Relaxed structures: Cm ScAl3N4(010) [wurtzite (11-20)] on I-42m NiSi3P4(101)

2 cells of ScAl3N4(010) on 4 of NiSi3P4(101), with [101] along [010]; the film is strained by +3.3% and +2.0% in the plane and −1.5% along its normal. The learned potential PET-MAD placed the film on the substrate, for up to three pairs of terminations. DFT then relaxed up to 6 Å on each side of the interface, with the rest of the substrate held and the rest of the film rigid, and the same atoms of each slab alone.

The strained slab of Cm ScAl3N4(010) [wurtzite (11-20)] alone (72 Al, 96 N and 24 Sc atoms), relaxed in r2SCAN+rVV10:
192
Lattice="10.3096 0 0 0 11.5518 0 0 0 30.72" pbc="T T F"
Sc 7.488 0.42 6.495
Sc 7.488 6.196 6.495
N 1.631 4.369 6.598
N 1.631 10.145 6.598
N 6.9 4.311 6.849
N 6.9 10.086 6.849
N 4.302 0.264 6.888
N 9.409 0.323 6.909
N 4.302 6.04 6.888
N 9.409 6.099 6.909
Al 2.496 0.128 6.961
Al 10.19 4.484 7.018
Al 2.496 5.903 6.961
Al 10.19 10.26 7.018
Al 5.125 4.431 7.106
Al 5.125 10.207 7.106
N 6.855 1.5 8.133
Sc 2.325 3.207 8.118
N 6.855 7.276 8.133
Sc 2.325 8.983 8.118
Al 7.558 3.256 8.243
Al 7.558 9.032 8.243
N 1.751 1.206 8.28
Al 10.131 1.319 8.294
Al 4.971 1.367 8.274
N 4.426 3.222 8.33
N 9.554 3.224 8.291
N 1.751 6.982 8.28
Al 4.971 7.142 8.274
Al 10.131 7.095 8.294
N 4.426 8.998 8.33
N 9.554 9 8.291
Sc 7.52 0.339 9.727
Sc 7.52 6.115 9.727
N 1.732 4.315 9.782
N 1.732 10.091 9.782
Al 2.418 0.306 9.867
N 4.425 0.31 9.878
N 9.62 0.343 9.893
N 6.964 4.088 9.879
Al 5.044 4.164 9.925
Al 10.135 4.237 9.895
Al 2.418 6.082 9.867
N 4.425 6.086 9.878
N 9.62 6.119 9.893
Al 5.044 9.94 9.925
N 6.964 9.863 9.879
Al 10.135 10.012 9.894
N 1.822 1.193 11.43
Al 5.003 1.313 11.434
Al 10.205 1.272 11.438
N 6.906 1.41 11.381
Sc 2.371 3.215 11.388
Al 7.589 3.179 11.419
N 9.59 3.186 11.428
N 1.822 6.969 11.43
Al 10.205 7.048 11.438
Al 5.003 7.088 11.434
N 6.906 7.186 11.381
Sc 2.371 8.991 11.388
Al 7.589 8.954 11.419
N 9.59 8.962 11.428
N 4.473 3.199 11.452
N 4.473 8.974 11.452
Al 2.43 0.284 12.996
N 4.43 0.288 12.995
Sc 7.548 0.322 12.996
N 9.654 0.321 12.996
N 6.997 4.077 12.996
Al 5.069 4.152 12.995
Al 10.145 4.201 12.995
N 1.723 4.31 12.996
Al 2.43 6.06 12.996
N 4.43 6.064 12.995
Sc 7.548 6.098 12.996
N 9.654 6.097 12.996
Al 5.069 9.928 12.995
N 6.997 9.853 12.996
Al 10.145 9.977 12.995
N 1.723 10.086 12.996
N 1.843 1.189 14.573
Al 4.99 1.313 14.571
Al 10.224 1.264 14.572
N 6.878 1.422 14.573
Sc 2.393 3.21 14.572
N 4.499 3.209 14.572
Al 7.585 3.172 14.572
N 9.585 3.176 14.571
N 1.843 6.965 14.573
Al 10.224 7.04 14.572
Al 4.99 7.089 14.571
N 6.878 7.198 14.573
Al 7.585 8.948 14.572
Sc 2.393 8.986 14.572
N 4.499 8.985 14.572
N 9.585 8.952 14.571
Al 2.43 0.284 16.149
N 4.43 0.288 16.147
Sc 7.548 0.322 16.149
N 9.654 0.321 16.148
N 6.997 4.077 16.149
Al 5.069 4.152 16.148
Al 10.145 4.201 16.148
N 1.723 4.31 16.149
Al 2.43 6.06 16.149
N 4.43 6.064 16.147
Sc 7.548 6.098 16.149
N 9.654 6.097 16.148
Al 5.069 9.928 16.148
N 6.997 9.853 16.149
Al 10.145 9.977 16.148
N 1.723 10.086 16.149
N 1.843 1.189 17.725
Al 4.99 1.313 17.724
Al 10.224 1.264 17.724
N 6.878 1.422 17.725
Sc 2.393 3.21 17.725
N 4.499 3.209 17.725
Al 7.585 3.172 17.725
N 9.585 3.176 17.724
N 1.843 6.965 17.725
Al 10.224 7.04 17.724
Al 4.99 7.089 17.724
N 6.878 7.198 17.725
Al 7.585 8.948 17.725
Sc 2.393 8.986 17.725
N 4.499 8.985 17.725
N 9.585 8.952 17.724
Al 2.43 0.284 19.301
N 4.43 0.288 19.3
Sc 7.548 0.322 19.301
N 9.654 0.321 19.301
N 6.997 4.077 19.301
Al 5.069 4.152 19.3
Al 10.145 4.201 19.3
N 1.723 4.31 19.301
Al 2.43 6.06 19.301
N 4.43 6.064 19.3
Sc 7.548 6.098 19.301
N 9.654 6.097 19.301
Al 5.069 9.928 19.3
N 6.997 9.853 19.301
Al 10.145 9.977 19.3
N 1.723 10.086 19.301
Al 4.989 1.333 20.826
Al 10.212 1.28 20.815
N 4.479 3.222 20.836
Al 4.989 7.109 20.826
Al 10.212 7.056 20.815
N 4.479 8.998 20.836
N 1.826 1.202 20.854
N 6.891 1.413 20.924
Sc 2.379 3.235 20.944
Al 7.575 3.179 20.856
N 9.584 3.195 20.855
N 1.826 6.977 20.854
N 6.891 7.189 20.924
Sc 2.379 9.01 20.944
Al 7.575 8.955 20.856
N 9.584 8.97 20.855
N 4.414 0.326 22.436
N 9.602 0.321 22.401
N 6.917 4.075 22.447
Al 4.986 4.194 22.442
Al 10.14 4.24 22.448
N 4.414 6.102 22.436
N 9.602 6.097 22.401
N 6.917 9.851 22.447
Al 4.986 9.97 22.442
Al 10.14 10.015 22.448
Al 2.412 0.357 22.483
Al 2.412 6.133 22.483
Sc 7.494 0.31 22.585
N 1.716 4.364 22.571
Sc 7.494 6.086 22.585
N 1.716 10.14 22.571
Al 10.291 1.516 23.638
Al 10.291 7.292 23.638
Al 5.053 1.587 23.711
Al 5.053 7.363 23.711
Al 7.67 2.994 23.752
N 9.482 3.136 23.84
N 4.271 3.201 23.833
Al 7.67 8.77 23.752
N 9.482 8.912 23.84
N 4.271 8.977 23.833
N 1.754 1.377 23.905
N 1.754 7.153 23.905
N 6.806 1.461 24.105
N 6.806 7.236 24.105
Sc 2.334 3.274 24.216
Sc 2.334 9.05 24.216

The interface (72 Al, 96 N, 20 Ni, 80 P, 24 Sc and 60 Si atoms), relaxed in r2SCAN+rVV10:
352
Lattice="10.3096 0 0 0 11.5518 0 0 0 56" pbc="T T F"
P 4.007 3.006 7.282
P 9.162 3.006 7.282
P 1.18 8.99 7.925
P 6.335 8.99 7.925
Si 3.491 1.061 8.164
Si 8.646 1.061 8.164
Si 5.088 10.73 8.533
Si 10.243 10.73 8.533
Si 3.25 4.284 8.911
Si 8.405 4.284 8.911
P 3.872 6.43 8.909
P 9.027 6.43 8.909
P 1.369 0.876 9.126
P 6.524 0.876 9.126
Ni 2.445 8.211 9.435
Ni 7.6 8.211 9.435
Ni 4.861 2.52 9.483
Ni 10.015 2.52 9.483
P 1.252 4.012 10.093
P 6.407 4.012 10.093
P 3.741 9.817 10.164
P 8.896 9.817 10.164
Si 5.124 5.872 10.624
Si 10.278 5.872 10.624
Si 2.506 0.054 10.871
Si 7.661 0.054 10.871
P 1.36 7.601 11.215
P 6.515 7.601 11.215
P 3.886 1.807 11.322
P 9.041 1.807 11.322
Si 2.541 3.534 11.898
Si 7.696 3.534 11.898
Si 5.121 9.257 11.877
Si 10.275 9.257 11.877
P 3.938 5.212 12.53
P 9.093 5.212 12.53
P 1.273 10.946 12.62
P 6.428 10.946 12.62
Si 0 1.188 13.071
Si 5.155 1.188 13.071
Si 2.577 6.964 13.071
Si 7.732 6.964 13.071
P 1.245 2.997 13.658
P 6.4 2.997 13.658
P 3.823 8.773 13.658
P 8.977 8.773 13.658
Ni 0 4.651 14.224
Ni 5.155 4.651 14.224
Ni 2.577 10.427 14.224
Ni 7.732 10.427 14.224
P 3.823 0.529 14.791
P 8.977 0.529 14.791
P 1.245 6.305 14.791
P 6.4 6.305 14.791
Si 2.577 2.338 15.378
Si 7.732 2.338 15.378
Si 0 8.114 15.378
Si 5.155 8.114 15.378
P 3.91 4.108 15.886
P 9.064 4.108 15.886
P 1.332 9.884 15.886
P 6.487 9.884 15.886
Si 0 0.025 16.531
Si 5.155 0.025 16.531
Si 2.577 5.801 16.531
Si 7.732 5.801 16.531
P 1.332 1.718 17.175
P 6.487 1.718 17.175
P 3.91 7.494 17.175
P 9.064 7.494 17.175
Si 0 3.488 17.684
Si 5.155 3.488 17.684
Si 2.577 9.264 17.684
Si 7.732 9.264 17.684
P 1.245 5.297 18.271
P 6.4 5.297 18.271
P 3.823 11.073 18.271
P 8.977 11.073 18.271
Ni 2.577 1.175 18.837
Ni 7.732 1.175 18.837
Ni 0 6.951 18.837
Ni 5.155 6.951 18.837
P 3.823 2.829 19.404
P 8.977 2.829 19.404
P 1.245 8.605 19.404
P 6.4 8.605 19.404
Si 2.577 4.638 19.991
Si 7.732 4.638 19.991
Si 0 10.414 19.991
Si 5.155 10.414 19.991
P 1.332 0.633 20.5
P 6.487 0.633 20.5
P 3.91 6.409 20.5
P 9.064 6.409 20.5
Si 0 2.325 21.144
Si 5.155 2.325 21.144
Si 2.577 8.101 21.144
Si 7.732 8.101 21.144
P 1.332 4.019 21.788
P 6.487 4.019 21.788
P 3.91 9.794 21.788
P 9.064 9.794 21.788
Si 2.577 0.013 22.297
Si 7.732 0.013 22.297
Si 0 5.788 22.297
Si 5.155 5.788 22.297
P 3.823 1.821 22.884
P 8.977 1.821 22.884
P 1.245 7.597 22.884
P 6.4 7.597 22.884
Ni 2.577 3.476 23.451
Ni 7.732 3.476 23.451
Ni 0 9.252 23.451
Ni 5.155 9.252 23.451
P 3.823 5.13 24.017
P 8.977 5.13 24.017
P 1.245 10.906 24.017
P 6.4 10.906 24.017
Si 0 1.163 24.604
Si 5.155 1.163 24.604
Si 2.577 6.939 24.604
Si 7.732 6.939 24.604
P 1.361 2.876 25.146
P 6.467 2.945 25.085
P 3.874 8.73 25.074
P 9.044 8.73 25.111
Si 0.019 4.579 25.727
Si 5.108 4.594 25.789
Si 2.609 10.461 25.768
Si 7.664 10.388 25.885
P 3.951 0.586 26.427
P 9.019 0.559 26.423
P 1.397 6.25 26.351
P 6.411 6.381 26.417
Si 0.176 8.081 26.739
Si 7.68 2.327 26.881
Si 4.95 8.137 26.945
Si 2.437 2.163 27.075
P 8.979 4.108 27.436
P 3.755 3.989 27.498
P 1.258 9.94 27.479
P 6.27 9.818 27.635
Ni 7.943 5.983 27.886
Ni 5.367 0.183 27.985
Ni 2.682 5.79 27.995
Ni 10.084 11.304 28.124
P 9.307 7.533 28.518
P 3.463 7.721 28.659
P 6.644 1.809 28.756
P 1.18 1.382 28.928
P 6.236 5.449 28.99
Si 10.163 3.22 29.191
Si 5.188 3.48 29.161
P 9.053 9.63 29.235
P 1.371 4.864 29.415
Si 2.477 9.707 29.444
P 4.236 11.104 29.633
Si 6.941 9.101 29.82
Si 5.05 7.008 29.985
Si 0.389 6.752 30.084
Sc 7.663 0.544 30.908
N 1.631 10.14 30.924
Sc 7.614 6.309 31.04
N 1.704 4.511 31.127
Al 2.159 0.44 31.198
N 6.823 10.089 31.312
Al 10.06 10.111 31.303
N 4.065 0.28 31.373
Al 10.026 4.277 31.439
N 4.338 6.23 31.428
N 9.675 6.157 31.436
Al 5.194 4.381 31.505
Al 2.432 6.251 31.46
N 9.509 0.285 31.558
Al 4.987 10.144 31.569
N 6.996 4.599 31.818
N 6.836 1.515 32.582
Al 4.952 1.427 32.736
Sc 2.361 3.281 32.654
N 6.897 7.387 32.72
Sc 2.309 9.073 32.672
N 1.743 1.283 32.819
N 9.597 9.01 32.84
Al 7.605 9.083 32.825
Al 10.146 1.327 32.915
N 9.552 3.218 32.928
N 4.436 3.287 32.866
Al 7.563 3.257 32.907
Al 5.035 7.224 32.935
N 4.4 9.037 32.922
N 1.825 7.085 33.011
Al 10.204 7.13 32.971
Sc 7.524 0.395 34.245
Sc 7.489 6.059 34.223
N 1.758 4.345 34.321
N 1.737 10.145 34.292
Al 2.44 0.352 34.357
N 4.441 0.354 34.351
N 4.476 6.099 34.429
N 9.606 6.109 34.449
N 6.979 9.928 34.407
Al 10.14 10.054 34.411
N 9.614 0.362 34.483
N 6.968 4.037 34.533
Al 5.07 4.154 34.47
Al 10.157 4.242 34.455
Al 2.474 6.097 34.474
Al 5.053 9.995 34.467
N 6.912 1.399 35.93
Sc 2.378 3.217 35.934
N 6.936 7.191 35.91
Sc 2.374 9.009 35.915
N 1.854 1.19 35.965
Al 5.01 1.327 35.969
Al 10.234 1.275 36.005
N 4.47 3.203 36.004
Al 7.623 3.158 36.017
N 9.626 3.183 35.998
N 1.838 6.983 36.014
Al 5.041 7.104 35.999
Al 10.211 7.052 35.996
N 4.488 8.998 35.988
Al 7.611 8.964 35.953
N 9.616 8.975 35.959
Al 2.45 0.284 37.546
N 4.451 0.289 37.545
Sc 7.569 0.322 37.546
N 9.675 0.321 37.546
N 7.018 4.077 37.546
Al 5.09 4.152 37.545
Al 10.166 4.201 37.545
N 1.744 4.311 37.546
Al 2.45 6.06 37.546
N 4.451 6.064 37.545
Sc 7.569 6.098 37.546
N 9.675 6.097 37.546
Al 5.09 9.928 37.545
N 7.018 9.853 37.546
Al 10.166 9.977 37.545
N 1.744 10.086 37.546
N 1.863 1.19 39.123
Al 5.011 1.313 39.121
Al 10.244 1.265 39.122
N 6.899 1.423 39.123
Sc 2.414 3.21 39.122
N 4.52 3.209 39.122
Al 7.605 3.172 39.122
N 9.605 3.177 39.121
N 1.863 6.965 39.123
Al 10.244 7.04 39.122
Al 5.011 7.089 39.121
N 6.899 7.198 39.123
Al 7.605 8.948 39.122
Sc 2.414 8.986 39.122
N 4.52 8.985 39.122
N 9.605 8.953 39.121
Al 2.45 0.284 40.699
N 4.451 0.289 40.697
Sc 7.569 0.322 40.699
N 9.675 0.321 40.698
N 7.018 4.077 40.699
Al 5.09 4.152 40.698
Al 10.166 4.201 40.698
N 1.744 4.311 40.699
Al 2.45 6.06 40.699
N 4.451 6.064 40.697
Sc 7.569 6.098 40.699
N 9.675 6.097 40.698
Al 5.09 9.928 40.698
N 7.018 9.853 40.699
Al 10.166 9.977 40.698
N 1.744 10.086 40.699
N 1.863 1.19 42.275
Al 5.011 1.313 42.274
Al 10.244 1.265 42.274
N 6.899 1.423 42.275
Sc 2.414 3.21 42.275
N 4.52 3.209 42.274
Al 7.605 3.172 42.275
N 9.605 3.177 42.273
N 1.863 6.965 42.275
Al 10.244 7.04 42.274
Al 5.011 7.089 42.274
N 6.899 7.198 42.275
Al 7.605 8.948 42.275
Sc 2.414 8.986 42.275
N 4.52 8.985 42.274
N 9.605 8.953 42.273
N 4.451 0.289 43.85
N 4.451 6.064 43.85
Al 2.45 0.284 43.851
Sc 7.569 0.322 43.851
N 9.675 0.321 43.851
N 7.018 4.077 43.851
Al 5.09 4.152 43.851
Al 10.166 4.201 43.85
N 1.744 4.311 43.851
Al 2.45 6.06 43.851
Sc 7.569 6.098 43.851
N 9.675 6.097 43.851
Al 5.09 9.928 43.851
N 7.018 9.853 43.851
Al 10.166 9.977 43.85
N 1.744 10.086 43.851
N 1.847 1.202 45.404
Al 5.009 1.333 45.377
Al 10.233 1.281 45.365
N 4.5 3.222 45.386
Al 7.596 3.179 45.406
N 9.604 3.195 45.405
N 1.847 6.978 45.404
Al 5.009 7.109 45.377
Al 10.233 7.057 45.365
N 4.5 8.998 45.386
Al 7.596 8.955 45.406
N 9.604 8.971 45.405
N 6.911 1.413 45.474
Sc 2.4 3.235 45.494
N 6.911 7.189 45.474
Sc 2.4 9.011 45.494
N 4.435 0.326 46.986
N 9.623 0.321 46.951
Al 2.433 0.357 47.033
N 6.938 4.075 46.997
Al 5.007 4.194 46.992
Al 10.161 4.24 46.998
Al 2.433 6.133 47.033
N 4.435 6.102 46.986
N 9.623 6.097 46.951
N 6.938 9.851 46.997
Al 5.007 9.97 46.992
Al 10.161 10.016 46.998
Sc 7.515 0.31 47.136
N 1.737 4.364 47.121
Sc 7.515 6.086 47.136
N 1.737 10.14 47.121
Al 0.002 1.516 48.188
Al 0.002 7.292 48.188
Al 5.073 1.587 48.261
Al 7.691 2.994 48.302
Al 5.073 7.363 48.261
Al 7.691 8.77 48.302
N 9.503 3.136 48.39
N 4.292 3.202 48.383
N 9.503 8.912 48.39
N 4.292 8.978 48.383
N 1.775 1.378 48.455
N 1.775 7.153 48.455
N 6.827 1.461 48.655
N 6.827 7.237 48.655
Sc 2.355 3.274 48.766
Sc 2.355 9.05 48.766
